Relaxed point defects in Ti7Sn3O20 (Cmmm)

Each is one defect in a periodic cell, named by the atoms that it adds and removes. Nearby atoms may have rearranged, and its site needn't be the most stable one. Unless it was free, the lattice is the bulk crystal's, which may come from another functional.

Al in place of one Ti atom (AlO80Sn12Ti27, charge -1), relaxed in r2SCAN:
120
Lattice="6.5727 -6.5723 0 -6.5727 -6.5723 0 0 0 -15.1533" pbc="T T T"
Ti -3.184 -9.9 -15.152
Ti -0.006 -6.605 -15.15
Ti -3.214 -3.327 -15.15
O -1.281 -3.283 -15.152
O 1.277 -3.284 -15.151
O -1.28 -9.856 -15.141
O 1.284 -9.856 -15.144
Ti -0.014 -0.051 -15.148
O 0.003 -11.826 -13.722
O -3.283 -8.54 -13.713
O 3.282 -8.54 -13.71
O 0.007 -7.883 -13.719
Ti -3.305 -6.601 -13.671
Ti 3.271 -6.598 -13.678
O 0.002 -5.261 -13.7
O -3.286 -4.594 -13.711
O 3.292 -4.597 -13.712
O 0.003 -1.3 -13.699
Ti 0.032 -9.883 -13.589
Ti 0.032 -3.314 -13.622
O 4.522 -6.564 -12.15
Sn 0 -13.103 -12.113
Sn -3.248 -9.854 -12.121
O -1.21 -9.853 -12.11
O 1.228 -9.857 -12.101
Sn 3.272 -9.854 -12.119
O -4.523 -6.56 -12.149
O -2.05 -6.577 -12.149
Sn -0.002 -6.6 -12.113
O 2.048 -6.573 -12.149
O -1.24 -3.281 -12.149
O 1.258 -3.284 -12.146
Al -0.001 -9.853 -10.621
O -3.289 -8.529 -10.553
O 3.289 -8.528 -10.553
Ti -3.277 -6.578 -10.63
Ti 3.294 -6.577 -10.637
O 0 -5.26 -10.56
O -3.279 -4.603 -10.55
Ti -0.006 -3.291 -10.586
O 0.003 -1.298 -10.558
O -0.001 -11.781 -10.544
O 0.004 -7.923 -10.544
O 3.287 -4.604 -10.55
O -1.301 -9.85 -9.195
O 1.298 -9.853 -9.192
O -4.596 -6.562 -9.158
O -1.973 -6.57 -9.16
O 1.974 -6.568 -9.159
O 4.599 -6.565 -9.159
O -1.317 -3.279 -9.168
O 1.317 -3.281 -9.164
Ti 0.004 -13.096 -9.131
Ti -3.216 -9.867 -9.096
Ti 3.207 -9.869 -9.097
Ti 0.009 -6.629 -9.121
O -0.001 -11.901 -7.577
Sn -0.008 -9.852 -7.602
O -3.278 -8.615 -7.579
O 3.279 -8.617 -7.581
O 0.001 -7.801 -7.579
Sn -3.285 -6.566 -7.575
Sn 3.288 -6.566 -7.577
O -0.001 -5.332 -7.581
O -3.292 -4.514 -7.582
O 3.297 -4.516 -7.58
Sn -0.007 -3.278 -7.579
O 0 -1.224 -7.582
Ti 3.237 -9.834 -6.072
Ti 6.566 -6.57 -6.089
Ti -0.015 -6.528 -6.082
Ti 3.234 -3.262 -6.074
O -1.312 -9.851 -6.002
O 1.314 -9.852 -6.014
O -4.6 -6.569 -5.995
O -1.969 -6.561 -5.996
O 1.974 -6.561 -5.996
O 4.603 -6.569 -5.995
O -1.317 -3.28 -5.991
O 1.319 -3.279 -6.003
O 0.001 -11.816 -4.607
O -3.287 -8.532 -4.605
O 3.28 -8.533 -4.604
O 0.002 -7.887 -4.606
O 0.002 -5.247 -4.602
O -3.294 -4.601 -4.602
O 3.285 -4.6 -4.602
O 0 -1.314 -4.6
Ti -0.07 -9.842 -4.517
Ti -3.303 -6.552 -4.513
Ti 3.271 -6.551 -4.525
Ti -0.065 -3.264 -4.497
Sn -0.004 -13.127 -3.039
O -1.242 -9.853 -3.009
O 1.235 -9.853 -2.998
Sn 3.278 -9.851 -3.033
Sn -3.29 -9.85 -3.034
O -4.526 -6.568 -3.008
O -2.052 -6.568 -3.009
Sn -0.004 -6.575 -3.038
O 2.047 -6.569 -3.008
O 4.52 -6.567 -3.008
O -1.247 -3.281 -3.012
O 1.236 -3.28 -3.003
Ti -3.281 -6.597 -1.465
Ti 3.29 -6.597 -1.477
O -0.001 -11.829 -1.44
Ti 0.074 -9.886 -1.44
O -3.285 -8.54 -1.443
O 3.286 -8.539 -1.443
O -0.002 -7.876 -1.439
O 0 -5.259 -1.448
O -3.287 -4.594 -1.445
O 3.288 -4.594 -1.445
Ti 0.065 -3.312 -1.434
O -0.001 -1.303 -1.45
O -4.563 -6.574 -0.002
O -2.005 -6.566 -0.002
O 2.007 -6.565 -0.002
O 4.568 -6.575 -0.001

Al in place of one Ti atom (AlO80Sn12Ti27, charge +1), loosely relaxed in r2SCAN:
120
Lattice="6.5727 -6.5723 0 -6.5727 -6.5723 0 0 0 -15.1533" pbc="T T T"
O -1.288 -9.841 -15.122
O 1.272 -9.848 -15.149
Ti -0.012 -6.644 -15.093
O 1.983 -6.59 -15.138
Al 6.353 -6.445 -15.092
O 1.292 -3.305 -15.136
O 0.036 -11.839 -13.735
Ti -0.001 -9.913 -13.665
O 3.288 -8.57 -13.71
O -3.303 -8.519 -13.709
O -0.036 -7.873 -13.683
Ti 3.304 -6.578 -13.683
O -0.062 -5.26 -13.739
O -3.312 -4.654 -13.727
O 3.294 -4.603 -13.717
Ti -0.024 -3.167 -13.687
O -0.052 -1.26 -13.748
Ti -3.089 -6.592 -13.494
O -4.478 -6.58 -12.151
O 2.081 -6.57 -12.154
O 1.223 -3.272 -12.164
O -1.247 -9.866 -12.144
O 1.233 -9.855 -12.149
Sn -6.539 -6.57 -12.143
O -1.984 -6.572 -12.079
O 4.538 -6.563 -12.149
Sn 0.071 -6.513 -12.109
Sn -3.295 -3.308 -12.123
O -1.247 -3.286 -12.147
Sn 3.27 -3.292 -12.125
O 0.019 -11.827 -10.563
Ti -0.013 -9.839 -10.634
O -3.293 -8.538 -10.556
O 3.295 -8.537 -10.558
O 0.018 -7.875 -10.562
Ti 3.32 -6.578 -10.646
O 3.284 -4.609 -10.551
Ti -0.009 -3.268 -10.631
O 0.016 -1.303 -10.559
Ti -3.353 -6.577 -10.532
O 0.021 -5.229 -10.533
O -3.29 -4.611 -10.548
O -1.31 -9.85 -9.164
O 1.321 -9.851 -9.161
O -1.962 -6.578 -9.163
O 1.977 -6.577 -9.161
O -1.311 -3.269 -9.158
O 1.321 -3.269 -9.155
Ti 3.287 -9.845 -9.084
O -4.599 -6.568 -9.13
Ti 0.027 -6.586 -9.087
O 4.602 -6.567 -9.149
Ti 6.527 -6.544 -9.088
Ti 3.278 -3.291 -9.089
O -0.006 -11.903 -7.578
Sn 0.009 -9.849 -7.577
O -3.282 -8.621 -7.576
O 3.291 -8.619 -7.575
O 0.013 -7.793 -7.57
Sn -3.251 -6.569 -7.567
Sn 3.269 -6.57 -7.567
O 0.013 -5.324 -7.573
O -3.266 -4.519 -7.574
O 3.285 -4.523 -7.577
Sn 0.008 -3.275 -7.57
O 0.006 -1.223 -7.579
Ti -3.275 -9.853 -6.067
Ti 0.022 -6.529 -6.063
Ti -3.282 -3.288 -6.06
Ti -0.013 -0.013 -6.064
O 1.333 -9.855 -5.998
O -1.312 -9.839 -6.002
O -4.594 -6.564 -6.007
O -1.949 -6.568 -5.995
O 1.975 -6.565 -5.973
O 4.606 -6.593 -5.997
O -1.3 -3.256 -5.978
O 1.315 -3.273 -5.97
O -0.014 -11.793 -4.632
O -3.285 -8.544 -4.606
O 3.285 -8.544 -4.583
O 0.017 -7.886 -4.609
Ti -3.307 -6.58 -4.57
O -0.022 -5.238 -4.569
O -3.242 -4.599 -4.598
O 3.316 -4.628 -4.609
O 0.014 -1.276 -4.555
Ti 0.005 -9.828 -4.525
Ti 3.32 -6.597 -4.504
Ti 0 -3.249 -4.5
O -4.52 -6.524 -3.09
Sn 0.017 -13.027 -3.023
O 1.237 -9.882 -2.994
O -1.232 -9.842 -3.029
O -2.055 -6.596 -3.017
Sn 0.009 -6.603 -3.035
O 2.057 -6.567 -3.003
O 4.548 -6.627 -2.97
Sn -3.275 -3.309 -3.015
O 1.249 -3.299 -2.993
Sn 3.295 -3.32 -3.049
O -1.216 -3.193 -2.936
Ti -3.261 -6.62 -1.581
Ti -0.015 -9.893 -1.479
O -3.245 -8.58 -1.477
Ti 3.252 -6.585 -1.466
O -0.139 -11.795 -1.398
O 3.249 -8.566 -1.432
O -0.034 -7.873 -1.433
O -0.019 -5.285 -1.448
O -3.325 -4.649 -1.418
O 3.284 -4.614 -1.434
Ti 0.053 -3.448 -1.443
O 0.383 -1.147 -1.3
O -5.08 -6.99 -0.571
Ti -3.265 -9.857 -0.006
Ti 3.26 -9.866 -0.001
O -2.142 -6.599 -0.01
O 4.548 -6.599 -0.009
O -1.271 -3.239 -0.049

In in place of one Sn atom (InO80Sn11Ti28, charge -1), loosely relaxed in r2SCAN:
120
Lattice="6.5727 -6.5723 0 -6.5727 -6.5723 0 0 0 -15.1533" pbc="T T T"
Ti 6.558 -6.571 -15.131
O 0.002 -11.8 -13.787
O 0.003 -1.348 -13.787
Ti -0.003 -9.873 -13.687
O -3.286 -8.548 -13.714
O 3.284 -8.546 -13.715
O 0.002 -7.889 -13.721
Ti -3.289 -6.58 -13.663
Ti 3.292 -6.579 -13.667
O 0.002 -5.259 -13.721
O -3.285 -4.595 -13.716
O 3.285 -4.597 -13.716
Ti -0.002 -3.27 -13.686
O -1.237 -9.871 -12.151
O -2.031 -6.574 -12.152
O 4.482 -6.574 -12.15
O -1.237 -3.278 -12.15
O 1.238 -9.87 -12.146
O -4.483 -6.573 -12.146
Sn -0.002 -6.575 -12.127
O 2.03 -6.574 -12.148
Sn -3.285 -3.287 -12.125
O 1.237 -3.279 -12.148
Sn 3.288 -3.288 -12.125
In -0.002 -0.001 -12.122
Ti 0.005 -9.871 -10.634
O -3.288 -8.543 -10.554
O 3.289 -8.542 -10.553
O 0 -7.898 -10.551
Ti -3.303 -6.572 -10.642
Ti 3.292 -6.571 -10.649
O -3.287 -4.606 -10.554
O 3.289 -4.608 -10.554
Ti 0.004 -3.271 -10.633
O 0 -11.793 -10.472
O 0 -5.254 -10.55
O 0.001 -1.358 -10.474
O 1.323 -9.837 -9.151
O -4.588 -6.575 -9.16
O -1.963 -6.575 -9.153
O 1.968 -6.575 -9.158
O 4.596 -6.575 -9.156
O 1.323 -3.312 -9.15
Ti -3.283 -9.857 -9.088
O -1.326 -9.838 -9.147
Ti -0.004 -6.57 -9.099
Ti 6.564 -6.57 -9.119
Ti -3.283 -3.285 -9.089
O -1.326 -3.312 -9.147
O 0.002 -11.908 -7.564
Sn 0.001 -9.862 -7.577
O -3.296 -8.624 -7.574
O 3.296 -8.624 -7.574
O 0.001 -7.81 -7.571
Sn -3.283 -6.573 -7.576
Sn 3.281 -6.573 -7.579
O 0.002 -5.338 -7.574
O -3.296 -4.523 -7.573
O 3.295 -4.523 -7.573
Sn 0.001 -3.285 -7.577
O 0.001 -1.239 -7.561
Ti -6.567 -6.576 -6.081
Ti 0.001 -6.576 -6.073
Ti -3.286 -3.289 -6.069
Ti 3.286 -3.288 -6.068
O -1.318 -9.855 -5.996
O 1.318 -9.856 -5.995
O -4.6 -6.573 -5.995
O -1.97 -6.573 -5.995
O 1.97 -6.573 -5.996
O 4.599 -6.573 -5.995
O -1.318 -3.292 -5.996
O 1.318 -3.292 -5.995
O 0 -11.822 -4.602
O -3.287 -8.538 -4.605
O 3.287 -8.538 -4.604
O 0.001 -7.893 -4.605
O 0.001 -5.253 -4.604
O -3.287 -4.607 -4.604
O 3.287 -4.607 -4.604
O 0 -1.324 -4.603
Ti 0 -9.863 -4.519
Ti -3.283 -6.573 -4.51
Ti 3.293 -6.573 -4.521
Ti 0.001 -3.287 -4.519
O -1.239 -9.855 -3.015
O 1.24 -9.855 -3.014
O -4.52 -6.574 -3.009
O -2.048 -6.573 -3.013
Sn -0.001 -6.574 -3.035
O 2.049 -6.573 -3.008
O 4.521 -6.573 -3.014
Sn -3.286 -3.286 -3.037
O -1.239 -3.293 -3.015
O 1.24 -3.293 -3.015
Sn 3.287 -3.286 -3.037
Sn 0 -0.002 -3.036
O 0.001 -11.831 -1.461
Ti 0.002 -9.864 -1.477
O 0.001 -7.886 -1.451
Ti -3.294 -6.578 -1.459
Ti 3.279 -6.579 -1.474
O 0.001 -5.262 -1.451
Ti 0 -3.279 -1.476
O 0.001 -1.319 -1.462
O -3.291 -8.546 -1.449
O 3.294 -8.544 -1.45
O -3.291 -4.597 -1.449
O 3.294 -4.598 -1.448
O -1.286 -9.845 -0.014
O 1.287 -9.845 -0.017
O -4.555 -6.572 -0.006
O -2 -6.573 -0.004
Ti -0.003 -6.571 -0.002
O 2.004 -6.573 -0.009
O 4.562 -6.573 -0.002
Ti -3.287 -3.296 -0.005
O -1.286 -3.303 -0.015
O 1.287 -3.304 -0.016
Ti 3.284 -3.296 -0.006

In in place of one Sn atom (InO80Sn11Ti28, charge +1), relaxed in r2SCAN:
120
Lattice="6.5727 -6.5723 0 -6.5727 -6.5723 0 0 0 -15.1533" pbc="T T T"
Ti 0 -13.118 -15.146
O 4.559 -6.568 -15.146
Ti -3.13 -6.555 -13.897
O 0.071 -1.408 -13.879
O 0.002 -11.853 -13.754
Ti -0.01 -9.924 -13.688
O -3.347 -8.506 -13.701
O 3.293 -8.539 -13.72
O -0.087 -7.894 -13.715
Ti 3.231 -6.555 -13.678
O -0.073 -5.292 -13.715
O -3.312 -4.612 -13.697
O 3.271 -4.582 -13.716
Ti 0.016 -3.352 -13.715
O 1.256 -9.792 -12.166
O 1.959 -6.574 -12.162
O 4.393 -6.532 -12.151
O -1.22 -3.225 -12.159
In -0.181 -0.277 -12.202
O -1.222 -9.915 -12.122
Sn -3.271 -9.834 -12.126
O -2.246 -6.568 -12.145
Sn -0.119 -6.588 -12.143
Sn -3.27 -3.281 -12.12
O 1.237 -3.305 -12.148
O -4.991 -5.938 -11.454
Ti 3.199 -6.564 -10.671
O 0.449 -11.923 -10.65
Ti 0.071 -9.743 -10.646
O -3.325 -8.503 -10.561
O -0.05 -7.877 -10.562
O -0.06 -5.286 -10.568
O 3.244 -4.594 -10.562
Ti 0.014 -3.329 -10.636
O 3.291 -8.505 -10.548
Ti -3.27 -6.529 -10.495
O -3.155 -4.54 -10.504
O 0.003 -1.399 -10.45
O -1.275 -9.978 -9.234
O 1.336 -9.818 -9.167
O 4.646 -6.513 -9.216
O -4.588 -6.606 -9.052
O 1.956 -6.564 -9.135
O -1.986 -6.543 -9.118
Ti -3.227 -3.268 -9.07
O -1.288 -3.303 -9.116
O 1.33 -3.339 -9.145
Ti 3.285 -3.299 -9.095
Ti 0.037 -6.53 -9.034
Ti 0.007 -0.123 -9.042
O 0.015 -11.928 -7.572
Sn 0.005 -9.883 -7.6
O -3.235 -8.631 -7.588
O 3.33 -8.594 -7.568
O -0.03 -7.822 -7.597
Sn 3.349 -6.56 -7.6
O 0.007 -5.348 -7.563
O -3.295 -4.511 -7.565
O 3.302 -4.523 -7.589
Sn 0.023 -3.301 -7.552
O 0.004 -1.26 -7.554
Sn -3.281 -6.572 -7.519
Ti -3.27 -9.854 -6.069
Ti 3.292 -9.851 -6.068
Ti -0.009 -13.1 -6.047
O -1.301 -9.869 -6.006
O 1.316 -9.847 -6.005
O -4.604 -6.581 -5.965
O -1.949 -6.574 -5.978
Ti 0.046 -6.613 -6.044
O 1.989 -6.586 -6.028
O 4.618 -6.561 -5.994
O -1.311 -3.303 -5.99
O 1.339 -3.29 -5.993
O 0.004 -11.831 -4.592
O -3.267 -8.544 -4.609
O 3.288 -8.531 -4.603
O 0.012 -7.892 -4.595
Ti -3.254 -6.568 -4.554
O 0.02 -5.267 -4.622
O -3.288 -4.603 -4.607
O 3.296 -4.615 -4.61
O -0.005 -1.334 -4.612
Ti 0.006 -9.862 -4.525
Ti 3.259 -6.57 -4.529
Ti 0 -3.285 -4.521
O -1.237 -9.863 -3.016
O 1.236 -9.857 -3.015
Sn 3.285 -9.853 -3.036
O -4.537 -6.58 -3.045
O -2.048 -6.57 -3.021
Sn 0.005 -6.555 -3.029
O 2.057 -6.571 -3.014
O 4.522 -6.578 -3.012
O -1.239 -3.305 -3.021
O 1.24 -3.307 -3.019
Sn 3.287 -3.292 -3.039
Sn -0.011 -0.033 -3.038
Ti -3.355 -6.564 -1.585
O 0.007 -11.847 -1.474
Ti -0.002 -9.876 -1.483
O -3.306 -8.541 -1.455
O 0.003 -7.899 -1.46
Ti 3.35 -6.571 -1.496
O -3.307 -4.602 -1.459
Ti -0.005 -3.283 -1.49
O 0.007 -1.335 -1.466
O 3.288 -8.543 -1.44
O -0.001 -5.275 -1.44
O 3.296 -4.603 -1.444
O -1.98 -6.575 -0.088
O -1.295 -9.862 -0.009
O 1.272 -9.855 -0.002
Ti 3.29 -9.851 -0.003
Ti 0.096 -6.622 -0.033
O 1.99 -6.578 -0.014
O -4.536 -6.55 -0.021
O 1.286 -3.353 -0.026
O -1.296 -3.325 -0.019
Ti 3.279 -3.286 -0.014

Pb in place of one Sn atom (O80PbSn11Ti28), loosely relaxed in r2SCAN:
120
Lattice="6.5727 -6.5723 0 -6.5727 -6.5723 0 0 0 -15.1533" pbc="T T T"
Ti 0.003 -6.573 -15.15
O -0.004 -11.833 -13.716
Ti 0 -9.859 -13.687
O -3.287 -8.544 -13.719
O 3.286 -8.545 -13.714
O 0.004 -7.886 -13.714
Ti -3.283 -6.572 -13.696
Ti 3.288 -6.572 -13.68
O 0.005 -5.258 -13.715
O -3.288 -4.6 -13.72
O 3.285 -4.6 -13.713
Ti 0 -3.287 -13.676
O -0.004 -1.312 -13.718
O -1.237 -9.852 -12.153
O 1.238 -9.867 -12.152
O -4.528 -6.572 -12.169
O -2.047 -6.572 -12.169
O 2.049 -6.574 -12.151
O 4.522 -6.572 -12.153
O -1.24 -3.294 -12.153
O 1.24 -3.277 -12.153
Sn -3.286 -9.854 -12.13
Sn -0.001 -6.571 -12.128
Sn -3.285 -3.291 -12.131
Sn -0.003 -0.002 -12.126
Ti -3.29 -6.572 -10.673
O -0.018 -11.822 -10.561
Ti -0.001 -9.854 -10.643
O -3.285 -8.543 -10.556
O 3.286 -8.534 -10.563
O 0.016 -7.898 -10.564
Ti 3.284 -6.571 -10.648
O 0.017 -5.248 -10.563
O -3.286 -4.601 -10.556
O 3.285 -4.612 -10.564
Ti -0.001 -3.287 -10.638
O -0.019 -1.324 -10.561
O -1.318 -9.864 -9.162
O 1.317 -9.854 -9.163
O -4.634 -6.573 -9.243
O -1.939 -6.572 -9.24
O 1.97 -6.573 -9.166
O 4.602 -6.572 -9.162
O -1.316 -3.283 -9.162
O 1.315 -3.29 -9.163
Ti 3.282 -9.84 -9.102
Ti 0.009 -6.572 -9.09
Ti 6.556 -6.566 -9.098
Ti 3.288 -3.301 -9.102
O 0.014 -11.912 -7.579
Sn 0.001 -9.859 -7.58
O -3.288 -8.677 -7.579
O 3.286 -8.609 -7.58
O -0.016 -7.805 -7.58
Pb -3.292 -6.573 -7.58
Sn 3.284 -6.573 -7.578
O -0.015 -5.34 -7.578
O -3.288 -4.469 -7.578
O 3.284 -4.535 -7.578
Sn 0.001 -3.286 -7.577
O 0.013 -1.233 -7.576
Ti 3.294 -9.845 -6.056
Ti 0.018 -6.574 -6.056
Ti 6.552 -6.577 -6.065
Ti 3.288 -3.306 -6.053
O -1.318 -9.862 -5.999
O 1.312 -9.852 -5.994
O 1.97 -6.572 -5.994
O 4.602 -6.572 -5.994
O -1.32 -3.281 -5.997
O 1.313 -3.29 -5.993
O -4.636 -6.572 -5.917
O -1.941 -6.571 -5.919
O -0.019 -11.818 -4.594
O -3.288 -8.542 -4.602
O 3.285 -8.53 -4.594
O 0.016 -7.895 -4.595
O 0.016 -5.248 -4.597
O -3.288 -4.599 -4.603
O 3.285 -4.612 -4.596
O -0.019 -1.324 -4.595
Ti 0.005 -9.864 -4.523
Ti -3.288 -6.574 -4.496
Ti 3.285 -6.574 -4.5
Ti 0.005 -3.286 -4.509
Sn -0.001 -13.141 -3.033
Sn -3.285 -9.855 -3.032
O 1.238 -9.864 -3.006
O -1.238 -9.849 -3.003
O -4.527 -6.572 -2.99
O -2.047 -6.572 -2.992
Sn -0.001 -6.572 -3.032
O 2.049 -6.571 -3.004
O 4.522 -6.572 -3.005
Sn -3.286 -3.29 -3.029
O -1.239 -3.294 -3.004
O 1.239 -3.279 -3.005
Ti -0.003 -9.858 -1.48
Ti -3.288 -6.572 -1.472
Ti 3.287 -6.572 -1.467
Ti -0.004 -3.287 -1.469
O -0.005 -11.831 -1.443
O -3.287 -8.546 -1.438
O 3.286 -8.545 -1.445
O 0.004 -7.884 -1.44
O 0.004 -5.261 -1.441
O -3.286 -4.599 -1.438
O 3.286 -4.598 -1.444
O -0.005 -1.312 -1.444
O -1.283 -9.858 -0.003
O 1.282 -9.858 -0.002
Ti 3.283 -9.856 -0.002
O -4.571 -6.573 -0.004
O -2.002 -6.572 -0.003
O 2.007 -6.572 -0.002
O 4.565 -6.572 -0.002
Ti 6.572 -6.572 -0.004
O -1.281 -3.286 -0.002
O 1.28 -3.286 -0.002
Ti 3.286 -3.289 0

Pb in place of one Sn atom (O80PbSn11Ti28, charge +2), loosely relaxed in r2SCAN:
120
Lattice="6.5727 -6.5723 0 -6.5727 -6.5723 0 0 0 -15.1533" pbc="T T T"
O 1.267 -9.873 -15.148
O 4.563 -6.554 -15.142
Ti -3.127 -6.552 -13.896
O 0.095 -1.421 -13.923
O 0.002 -11.883 -13.719
Ti -0.009 -9.904 -13.679
O -3.35 -8.502 -13.703
O 3.295 -8.531 -13.722
O -0.083 -7.904 -13.72
Ti 3.21 -6.552 -13.705
O -0.081 -5.313 -13.701
O -3.304 -4.608 -13.692
O 3.263 -4.582 -13.713
Ti 0.015 -3.404 -13.728
O 1.256 -9.79 -12.162
O 1.963 -6.578 -12.161
O 1.23 -3.299 -12.151
O -1.215 -3.183 -12.161
Pb -0.187 -0.379 -12.213
O -1.225 -9.911 -12.122
Sn -3.276 -9.832 -12.125
O -2.242 -6.573 -12.146
Sn -0.117 -6.623 -12.134
O 4.403 -6.511 -12.149
Sn -3.267 -3.273 -12.119
O -5.016 -5.912 -11.467
Ti 3.168 -6.566 -10.66
O 0.422 -11.914 -10.638
Ti 0.071 -9.751 -10.646
O -3.328 -8.495 -10.562
O -0.064 -5.298 -10.58
O 3.236 -4.592 -10.56
Ti 0.022 -3.393 -10.629
O 3.292 -8.497 -10.548
O -0.049 -7.887 -10.55
Ti -3.257 -6.529 -10.488
O -3.161 -4.542 -10.517
O 0.02 -1.402 -10.439
O -1.275 -9.981 -9.23
O 1.334 -9.821 -9.167
O 4.652 -6.505 -9.218
O 1.321 -3.339 -9.155
O -4.587 -6.59 -9.063
O 1.956 -6.563 -9.135
O -1.981 -6.544 -9.12
Ti -3.23 -3.271 -9.071
O -1.288 -3.306 -9.127
Ti 3.293 -3.302 -9.095
Ti 0.028 -6.552 -9.016
Ti 0.001 -0.085 -9.006
O 0.019 -11.926 -7.566
Sn 0.008 -9.877 -7.595
O -3.239 -8.629 -7.589
O 3.332 -8.597 -7.574
O -0.029 -7.82 -7.595
Sn 3.353 -6.562 -7.598
O 0.007 -5.35 -7.566
O -3.292 -4.507 -7.567
O 3.3 -4.522 -7.592
Sn 0.021 -3.297 -7.558
O 0.005 -1.251 -7.556
Sn -3.289 -6.571 -7.521
Ti -3.271 -9.85 -6.065
Ti 3.294 -9.849 -6.063
Ti -0.006 -13.109 -6.026
O -1.3 -9.869 -6.006
O 1.317 -9.847 -6.002
O -4.604 -6.578 -5.96
O -1.952 -6.571 -5.98
Ti 0.04 -6.601 -6.034
O 1.988 -6.584 -6.029
O 4.622 -6.558 -5.993
O -1.308 -3.303 -5.991
O 1.336 -3.289 -5.996
O 0.006 -11.83 -4.59
O -3.267 -8.541 -4.61
O 3.29 -8.527 -4.604
O 0.012 -7.89 -4.595
O 0.021 -5.265 -4.621
O -3.285 -4.601 -4.605
O 3.293 -4.614 -4.608
O -0.003 -1.337 -4.618
Ti 0.006 -9.859 -4.526
Ti -3.248 -6.562 -4.548
Ti 3.252 -6.566 -4.536
Ti 0.003 -3.29 -4.526
Sn -0.005 -0.045 -3.05
O -1.236 -9.859 -3.011
O 1.237 -9.851 -3.011
Sn 3.287 -9.845 -3.037
O -4.536 -6.582 -3.041
O -2.045 -6.569 -3.016
Sn 0.005 -6.555 -3.034
O 2.058 -6.571 -3.01
O 4.53 -6.58 -3.014
O -1.235 -3.299 -3.017
O 1.24 -3.302 -3.015
Sn 3.287 -3.29 -3.04
Ti -3.355 -6.561 -1.585
O 0.009 -11.844 -1.49
Ti 0 -9.852 -1.492
O 0.006 -7.899 -1.458
Ti 3.362 -6.569 -1.515
O -3.303 -4.596 -1.459
Ti -0.004 -3.277 -1.497
O 0.007 -1.326 -1.454
O -3.306 -8.541 -1.448
O 3.289 -8.539 -1.433
O 0 -5.278 -1.439
O 3.297 -4.603 -1.443
O -1.974 -6.576 -0.086
Ti 0.002 -13.061 -0.043
O -1.29 -9.877 -0.002
Ti 0.087 -6.617 -0.045
O 1.986 -6.574 -0.016
O -4.535 -6.53 -0.02
O 1.28 -3.367 -0.019
Ti -3.283 -3.282 -0.003
O -1.294 -3.335 -0.015
Ti 3.283 -3.286 -0.012

Pb in place of one Sn atom (O80PbSn11Ti28, charge -2), loosely relaxed in r2SCAN:
120
Lattice="6.5727 -6.5723 0 -6.5727 -6.5723 0 0 0 -15.1533" pbc="T T T"
O -0.023 -11.827 -13.728
Ti -0.004 -9.858 -13.691
O -3.289 -8.553 -13.731
O 3.283 -8.546 -13.722
O 0.013 -7.889 -13.728
Ti -3.294 -6.572 -13.697
Ti 3.277 -6.572 -13.678
O 0.013 -5.255 -13.728
O -3.289 -4.591 -13.732
O 3.283 -4.598 -13.723
Ti -0.004 -3.286 -13.683
O -0.023 -1.317 -13.728
O 1.235 -9.881 -12.172
O -1.242 -9.836 -12.172
O -4.543 -6.572 -12.24
O -2.038 -6.572 -12.234
O 2.045 -6.573 -12.179
O 4.519 -6.572 -12.175
O -1.242 -3.31 -12.172
O 1.235 -3.264 -12.171
Sn 3.282 -9.854 -12.137
Sn -0.001 -6.572 -12.139
Sn 6.567 -6.572 -12.14
Sn 3.282 -3.292 -12.137
Ti -0.004 -9.858 -10.655
Ti -3.282 -6.573 -10.684
O -0.072 -11.805 -10.597
O -3.29 -8.566 -10.574
O 3.282 -8.518 -10.589
O 0.057 -7.912 -10.596
Ti 3.291 -6.572 -10.635
O 0.058 -5.234 -10.595
O -3.291 -4.579 -10.573
O 3.281 -4.627 -10.589
Ti -0.004 -3.284 -10.647
O -0.073 -1.342 -10.599
O -4.722 -6.574 -9.464
O -1.871 -6.573 -9.455
O -1.314 -9.869 -9.171
O 1.306 -9.851 -9.171
O 1.958 -6.573 -9.188
O 4.596 -6.573 -9.187
O -1.314 -3.277 -9.169
O 1.306 -3.293 -9.169
Ti 3.282 -9.832 -9.099
Ti -6.569 -6.569 -9.116
Ti -0.005 -6.571 -9.116
Ti 3.285 -3.312 -9.099
O 0.048 -11.916 -7.585
Sn -0.003 -9.857 -7.586
O -3.287 -8.811 -7.582
O 3.278 -8.554 -7.584
O -0.055 -7.801 -7.584
Pb -3.305 -6.572 -7.585
Sn 3.276 -6.573 -7.58
O -0.054 -5.344 -7.584
O 3.278 -4.59 -7.583
O -3.288 -4.335 -7.583
Sn -0.003 -3.287 -7.583
O 0.047 -1.228 -7.581
Ti 3.291 -9.834 -6.066
Ti -0.007 -6.573 -6.051
Ti 3.286 -3.313 -6.064
O -1.314 -9.869 -5.999
O 1.304 -9.85 -5.995
O 1.96 -6.572 -5.975
O 4.604 -6.571 -5.981
Ti 6.562 -6.575 -6.05
O -1.315 -3.275 -5.998
O 1.305 -3.294 -5.995
O -4.717 -6.571 -5.704
O -1.871 -6.571 -5.718
O -0.071 -11.803 -4.569
O -3.288 -8.567 -4.592
O 3.283 -8.516 -4.577
O 0.056 -7.909 -4.572
O 0.056 -5.234 -4.572
O -3.289 -4.575 -4.592
O 3.284 -4.628 -4.577
O -0.071 -1.339 -4.571
Ti 0.002 -9.86 -4.518
Ti -3.291 -6.573 -4.495
Ti 3.279 -6.573 -4.517
Ti 0.002 -3.287 -4.51
O 1.236 -9.879 -2.997
Sn 3.285 -9.851 -3.029
O -1.242 -9.836 -2.993
Sn -0.001 -6.572 -3.027
O 2.046 -6.572 -2.991
O 4.519 -6.572 -2.988
Sn 6.565 -6.572 -3.027
O -1.242 -3.307 -2.994
O 1.236 -3.264 -2.998
Sn 3.284 -3.292 -3.03
O -4.543 -6.572 -2.934
O -2.037 -6.572 -2.933
Ti -0.005 -9.858 -1.483
Ti -3.289 -6.572 -1.482
Ti 3.285 -6.572 -1.472
Ti -0.005 -3.286 -1.473
O -0.02 -11.827 -1.439
O -3.291 -8.553 -1.436
O 3.282 -8.546 -1.444
O 0.014 -7.889 -1.439
O 0.014 -5.255 -1.439
O -3.291 -4.592 -1.436
O 3.282 -4.599 -1.444
O -0.021 -1.316 -1.439
O -1.286 -9.854 -0.008
O 1.279 -9.861 -0.006
Ti 3.278 -9.862 -0.007
O -4.587 -6.572 -0.006
O -1.993 -6.572 -0.009
Ti -0.011 -6.572 -0.007
O 2.003 -6.573 -0.006
O 4.562 -6.572 -0.007
Ti 6.57 -6.572 -0.006
O -1.286 -3.289 -0.008
O 1.279 -3.282 -0.006
Ti 3.281 -3.282 -0.007
